Relaxed structures: P42/mnm MoO2(001) on Fm-3m NbC(100)

2 cells of MoO2(001) on 5 of NbC(100), with [1-10] along [01-3]; the film is strained by +1.9% and +1.9% in the plane and −1.0% along its normal. The learned potential PET-MAD placed the film on the substrate, for up to three pairs of terminations. DFT then relaxed up to 6 Å on each side of the interface, with the rest of the substrate held and the rest of the film rigid, and the same atoms of each slab alone.

The interface (30 C, 18 Mo, 30 Nb and 36 O atoms), relaxed in r2SCAN+rVV10:
114
Lattice="3.1643 6.3287 0 -6.3287 3.1643 0 0 0 38.4" pbc="T T F"
C -6.325 3.164 7.184
C -3.161 3.164 7.184
C 0.004 3.164 7.184
C -3.161 6.329 7.184
C 0.004 6.329 7.184
Nb -1.579 1.585 7.401
Nb -4.743 4.749 7.401
Nb -1.579 4.749 7.401
Nb 1.586 4.749 7.401
Nb -1.579 7.913 7.401
C -1.58 1.581 9.466
Nb -6.327 3.164 9.521
Nb -3.162 3.164 9.521
Nb 0.002 3.164 9.521
C -4.745 4.746 9.466
C -1.58 4.746 9.466
C 1.584 4.746 9.466
Nb -3.162 6.329 9.521
Nb 0.002 6.329 9.521
C -1.58 7.91 9.466
C 0 0 11.718
Nb -1.582 1.582 11.718
C -3.164 3.164 11.718
C 0 3.164 11.718
Nb -4.746 4.747 11.718
Nb -1.582 4.747 11.718
Nb 1.582 4.747 11.718
C -3.164 6.329 11.718
C 0 6.329 11.718
Nb -1.582 7.911 11.718
Nb -3.163 3.171 13.94
C -4.748 4.745 13.924
Nb -3.159 6.327 13.937
C -1.578 7.916 13.928
Nb -0.004 0.004 13.991
C -1.59 1.581 13.956
Nb -0.002 3.172 13.979
C -1.579 4.746 13.953
C 1.584 4.751 13.959
Nb -0.006 6.323 13.957
Nb -4.726 4.798 16.131
Nb -1.587 7.887 16.149
Nb -1.615 1.596 16.198
C -3.171 3.17 16.167
C -0.005 3.172 16.2
Nb -1.578 4.739 16.208
Nb 1.578 4.726 16.24
C -3.155 6.329 16.189
C 0.007 6.329 16.237
C 3.151 6.327 16.182
Nb -6.297 3.189 18.246
C -4.778 4.774 18.309
C -1.547 7.925 18.345
Nb -0.003 3.092 18.394
Nb -3.313 3.231 18.405
C -1.643 1.601 18.549
C -1.571 4.686 18.47
C 1.631 4.707 18.469
Nb -3.061 6.324 18.466
Nb 0.021 6.366 18.493
O -3.782 3.68 20.447
Mo 2.14 4.575 20.426
O -0.123 2.464 20.486
O 0.35 5.656 20.454
O -2.494 6.637 20.49
Mo -2.068 2.723 20.558
O -3.262 9.132 21.706
O -2.911 1.563 21.818
O -1.621 4.282 21.858
Mo -5.39 4.537 21.878
Mo -0.931 6.096 21.889
O -4.616 6.44 21.928
O -0.529 2.071 23.107
O -4.046 3.846 23.137
O 0.599 5.465 23.102
O -2.204 6.904 23.153
Mo -2.275 2.95 23.292
Mo -3.976 7.784 23.267
Mo -5.46 4.567 24.374
Mo -0.783 6.169 24.375
O -3.043 1.58 24.5
O -1.628 4.391 24.497
O -4.618 6.344 24.497
O -3.214 9.156 24.488
O -0.557 2.104 25.779
Mo -2.331 2.996 25.779
O -4.11 3.887 25.779
O 0.637 5.469 25.779
O -2.14 6.85 25.779
Mo -3.913 7.742 25.779
O -3.02 1.621 27.171
O -1.643 4.366 27.172
O -4.602 6.367 27.171
O -3.225 9.112 27.172
Mo -5.497 4.577 27.343
Mo -0.75 6.159 27.343
Mo -2.332 2.993 28.539
Mo -3.914 7.739 28.539
O -0.566 2.106 28.555
O -4.103 3.879 28.556
O 0.643 5.461 28.556
O -2.148 6.852 28.555
O -3.036 1.59 29.842
O -1.629 4.397 29.841
O -4.618 6.337 29.842
O -3.211 9.144 29.841
Mo -5.495 4.577 29.863
Mo -0.748 6.159 29.863
Mo -2.334 2.995 30.965
Mo -3.917 7.742 30.965
O -0.68 2.17 31.2
O -3.993 3.829 31.199
O 0.754 5.411 31.199
O -2.262 6.916 31.2

The strained slab of P42/mnm MoO2(001) alone (18 Mo and 36 O atoms), relaxed in r2SCAN+rVV10:
54
Lattice="3.1643 6.3287 0 -6.3287 3.1643 0 0 0 24" pbc="T T F"
O -0.664 2.326 6.645
O -3.969 3.978 6.644
O 0.778 5.559 6.643
O -2.247 7.072 6.645
Mo -2.317 3.151 6.844
Mo -3.9 7.897 6.844
O -3.016 1.753 7.979
O -1.617 4.547 7.979
Mo -5.481 4.733 8.004
Mo -0.735 6.315 8.005
O -4.598 6.5 7.98
O -3.2 9.294 7.98
O -0.541 2.262 9.28
O -4.092 4.039 9.28
O 0.654 5.621 9.28
O -2.124 7.008 9.28
Mo -2.317 3.15 9.361
Mo -3.899 7.897 9.361
Mo -5.481 4.733 10.516
Mo -0.734 6.315 10.516
O -3.015 1.757 10.634
O -1.619 4.543 10.635
O -4.598 6.504 10.634
O -3.201 9.29 10.635
O -0.542 2.258 11.961
Mo -2.316 3.15 11.961
O -4.095 4.042 11.961
O 0.652 5.624 11.961
O -2.124 7.005 11.961
Mo -3.898 7.896 11.961
O -3.005 1.775 13.353
O -1.628 4.52 13.354
O -4.587 6.521 13.353
O -3.21 9.267 13.354
Mo -5.482 4.731 13.525
Mo -0.735 6.313 13.525
O -0.551 2.26 14.737
Mo -2.317 3.147 14.721
O -4.088 4.033 14.738
O 0.658 5.615 14.738
O -2.133 7.006 14.737
Mo -3.899 7.894 14.721
O -3.021 1.744 16.024
O -1.614 4.551 16.023
Mo -5.48 4.731 16.045
Mo -0.733 6.313 16.045
O -4.603 6.491 16.024
O -3.196 9.298 16.023
Mo -2.319 3.15 17.147
Mo -3.901 7.896 17.147
O -0.665 2.324 17.382
O -3.977 3.983 17.381
O 0.769 5.566 17.381
O -2.247 7.07 17.382
